Relaxed structures: R-3m KLuS2(0001) on P-3m1 CaMg2N2(0001)

6 cells of KLuS2(0001) on 8 of CaMg2N2(0001), with [1-100] along [11-20]; the film is strained by +3.6% and +3.6% in the plane and −2.4% along its normal. The learned potential PET-MAD placed the film on the substrate, for up to three pairs of terminations. DFT then relaxed up to 6 Å on each side of the interface, with the rest of the substrate held and the rest of the film rigid, and the same atoms of each slab alone.

The interface (24 Ca, 18 K, 18 Lu, 48 Mg, 48 N and 36 S atoms), relaxed in r2SCAN+rVV10:
192
Lattice="7.0463 0 0 0 12.2045 0 0 0 53.76" pbc="T T F"
Mg 1.762 1.019 7.117
Mg 5.285 1.019 7.117
Mg 0 4.07 7.117
Mg 3.523 4.07 7.117
Mg 1.762 7.121 7.117
Mg 5.285 7.121 7.117
Mg 0 10.172 7.117
Mg 3.523 10.172 7.117
N 0.001 2.035 7.708
N 3.524 2.035 7.708
N 1.762 5.086 7.708
N 5.285 5.086 7.708
N 0.001 8.137 7.708
N 3.524 8.137 7.708
N 1.762 11.188 7.708
N 5.285 11.188 7.708
Ca 0.007 0.004 9.31
Ca 3.53 0.004 9.31
Ca 1.768 3.055 9.31
Ca 5.291 3.055 9.31
Ca 0.007 6.106 9.31
Ca 3.53 6.106 9.31
Ca 1.768 9.157 9.31
Ca 5.291 9.157 9.31
N 1.763 1.017 10.936
N 5.286 1.017 10.936
N 0.001 4.068 10.936
N 3.524 4.068 10.936
N 1.763 7.119 10.936
N 5.286 7.119 10.936
N 0.001 10.17 10.936
N 3.524 10.17 10.936
Mg 0.001 2.034 11.481
Mg 3.524 2.034 11.481
Mg 1.762 5.085 11.481
Mg 5.285 5.085 11.481
Mg 0.001 8.136 11.481
Mg 3.524 8.136 11.481
Mg 1.762 11.188 11.481
Mg 5.285 11.188 11.481
Mg 1.762 1.017 13.17
Mg 5.285 1.017 13.17
Mg 0 4.068 13.17
Mg 3.523 4.068 13.17
Mg 1.762 7.119 13.17
Mg 5.285 7.119 13.17
Mg 0 10.171 13.17
Mg 3.523 10.171 13.17
N 0 2.034 13.728
N 3.523 2.034 13.728
N 1.762 5.085 13.728
N 5.285 5.085 13.728
N 0 8.136 13.728
N 3.523 8.136 13.728
N 1.762 11.188 13.728
N 5.285 11.188 13.728
Ca 0 0 15.345
Ca 3.523 0 15.345
Ca 1.762 3.051 15.345
Ca 5.285 3.051 15.345
Ca 0 6.102 15.345
Ca 3.523 6.102 15.345
Ca 1.762 9.153 15.345
Ca 5.285 9.153 15.345
N 1.762 1.017 16.962
N 5.285 1.017 16.962
N 0 4.068 16.962
N 3.523 4.068 16.962
N 1.762 7.119 16.962
N 5.285 7.119 16.962
N 0 10.171 16.962
N 3.523 10.171 16.962
Mg 0 2.034 17.52
Mg 3.523 2.034 17.52
Mg 1.762 5.085 17.52
Mg 5.285 5.085 17.52
Mg 0 8.136 17.52
Mg 3.523 8.136 17.52
Mg 1.762 11.188 17.52
Mg 5.285 11.188 17.52
Mg 1.759 1.018 19.211
Mg 5.289 1.025 19.204
Mg 0.002 4.068 19.217
Mg 3.52 4.075 19.211
Mg 1.76 7.111 19.218
Mg 5.289 7.117 19.218
Mg 0.002 10.161 19.21
Mg 3.521 10.172 19.206
N 0.001 2.035 19.776
N 3.523 2.038 19.765
N 1.76 5.084 19.784
N 5.286 5.085 19.779
N 0.003 8.134 19.784
N 3.522 8.137 19.774
N 1.759 11.186 19.772
N 5.287 11.189 19.763
Ca 3.55 0.02 21.352
Ca 1.782 3.042 21.384
Ca 5.258 3.069 21.376
Ca 3.543 6.112 21.404
Ca 7.035 6.088 21.41
Ca 1.787 9.136 21.377
Ca 5.256 9.161 21.377
Ca 7.026 12.18 21.356
N 5.267 1.003 22.912
N 3.537 4.057 22.949
N 3.533 10.163 22.918
N 1.764 1.033 22.968
N 0.006 4.061 23.04
N 1.754 7.123 23.043
N 5.282 7.118 22.962
N 0.006 10.205 23.014
Mg 7.004 1.997 23.463
Mg 7.014 8.175 23.508
Mg 1.817 11.21 23.464
Mg 3.547 2.027 23.607
Mg 1.803 5.065 23.552
Mg 5.268 5.08 23.642
Mg 3.539 8.149 23.641
Mg 5.249 11.197 23.593
K 0.8 2.797 26.238
K 0.753 6.809 26.232
K 0.679 10.886 26.245
S 1.929 0.725 27.999
S 5.44 2.766 27.977
S 1.942 4.803 28.008
S 5.43 6.83 27.989
S 1.925 8.861 27.997
S 5.415 10.899 27.997
Lu 6.585 0.734 29.393
Lu 3.136 2.757 29.369
Lu 6.583 4.797 29.397
Lu 3.13 6.836 29.372
Lu 6.581 8.86 29.399
Lu 3.115 10.899 29.368
S 4.262 0.73 30.786
S 0.754 2.764 30.769
S 4.263 4.795 30.787
S 0.751 6.831 30.773
S 4.258 8.866 30.789
S 0.746 10.898 30.772
K 1.918 0.729 32.92
K 5.441 2.763 32.92
K 1.918 4.797 32.92
K 5.441 6.831 32.92
K 1.918 8.865 32.92
K 5.441 10.899 32.92
S 6.615 0.729 35.061
S 3.092 2.763 35.061
S 6.615 4.797 35.061
S 3.092 6.832 35.061
S 6.615 8.866 35.061
S 3.092 10.9 35.061
Lu 4.267 0.729 36.459
Lu 0.744 2.763 36.459
Lu 4.267 4.797 36.459
Lu 0.744 6.831 36.459
Lu 4.267 8.865 36.459
Lu 0.744 10.899 36.459
S 1.917 0.728 37.856
S 5.44 2.762 37.856
S 1.917 4.796 37.856
S 5.44 6.83 37.856
S 1.917 8.864 37.856
S 5.44 10.899 37.856
K 6.615 0.729 39.997
K 3.092 2.763 39.997
K 6.615 4.797 39.997
K 3.092 6.831 39.997
K 6.615 8.865 39.997
K 3.092 10.899 39.997
S 4.28 0.728 42.097
S 0.728 2.763 42.098
S 4.28 4.796 42.097
S 0.728 6.831 42.098
S 4.28 8.864 42.097
S 0.728 10.899 42.098
Lu 1.941 0.727 43.485
Lu 5.414 2.757 43.532
Lu 1.941 4.795 43.485
Lu 5.414 6.825 43.532
Lu 1.941 8.863 43.485
Lu 5.414 10.894 43.532
S 6.625 0.727 44.931
S 3.084 2.763 44.901
S 6.625 4.795 44.931
S 3.084 6.831 44.901
S 6.625 8.864 44.931
S 3.084 10.899 44.901
K 0.769 2.76 46.747
K 0.769 6.828 46.747
K 0.769 10.897 46.747

The strained slab of R-3m KLuS2(0001) alone (18 K, 18 Lu and 36 S atoms), relaxed in r2SCAN+rVV10:
72
Lattice="7.0463 0 0 0 12.2045 0 0 0 33.6" pbc="T T F"
K 0.723 2.757 6.521
K 0.722 6.825 6.521
K 0.723 10.891 6.521
S 1.913 0.722 8.316
S 5.449 2.757 8.348
S 1.913 4.791 8.316
S 5.449 6.825 8.348
S 1.913 8.859 8.316
S 5.449 10.893 8.348
Lu 6.59 0.722 9.748
Lu 3.127 2.757 9.704
Lu 6.59 4.791 9.748
Lu 3.127 6.825 9.704
Lu 6.59 8.859 9.749
Lu 3.127 10.893 9.704
S 4.253 0.723 11.122
S 0.764 2.757 11.119
S 4.253 4.791 11.122
S 0.764 6.825 11.12
S 4.253 8.859 11.122
S 0.764 10.893 11.119
K 1.922 0.724 13.261
K 5.445 2.758 13.261
K 1.922 4.792 13.261
K 5.445 6.826 13.261
K 1.922 8.86 13.261
K 5.445 10.894 13.261
S 6.619 0.724 15.402
S 3.096 2.758 15.402
S 6.619 4.792 15.402
S 3.096 6.827 15.402
S 6.619 8.861 15.402
S 3.096 10.895 15.402
Lu 4.271 0.724 16.8
Lu 0.748 2.758 16.8
Lu 4.271 4.792 16.8
Lu 0.748 6.826 16.8
Lu 4.271 8.86 16.8
Lu 0.748 10.894 16.8
S 1.922 0.723 18.197
S 5.445 2.757 18.197
S 1.922 4.791 18.197
S 5.445 6.825 18.197
S 1.922 8.86 18.197
S 5.445 10.894 18.197
K 6.62 0.724 20.338
K 3.096 2.758 20.338
K 6.62 4.792 20.338
K 3.096 6.826 20.338
K 6.62 8.86 20.338
K 3.096 10.894 20.338
S 4.285 0.723 22.438
S 0.732 2.758 22.44
S 4.285 4.791 22.438
S 0.732 6.826 22.44
S 4.285 8.859 22.438
S 0.732 10.894 22.44
Lu 1.946 0.722 23.826
Lu 1.946 4.79 23.826
Lu 1.946 8.858 23.826
Lu 5.418 2.752 23.873
Lu 5.418 6.821 23.873
Lu 5.418 10.889 23.873
S 3.089 2.757 25.243
S 3.089 6.826 25.243
S 3.089 10.894 25.243
S 6.63 0.722 25.272
S 6.63 4.79 25.272
S 6.63 8.859 25.272
K 0.773 2.755 27.088
K 0.773 6.823 27.088
K 0.773 10.892 27.088
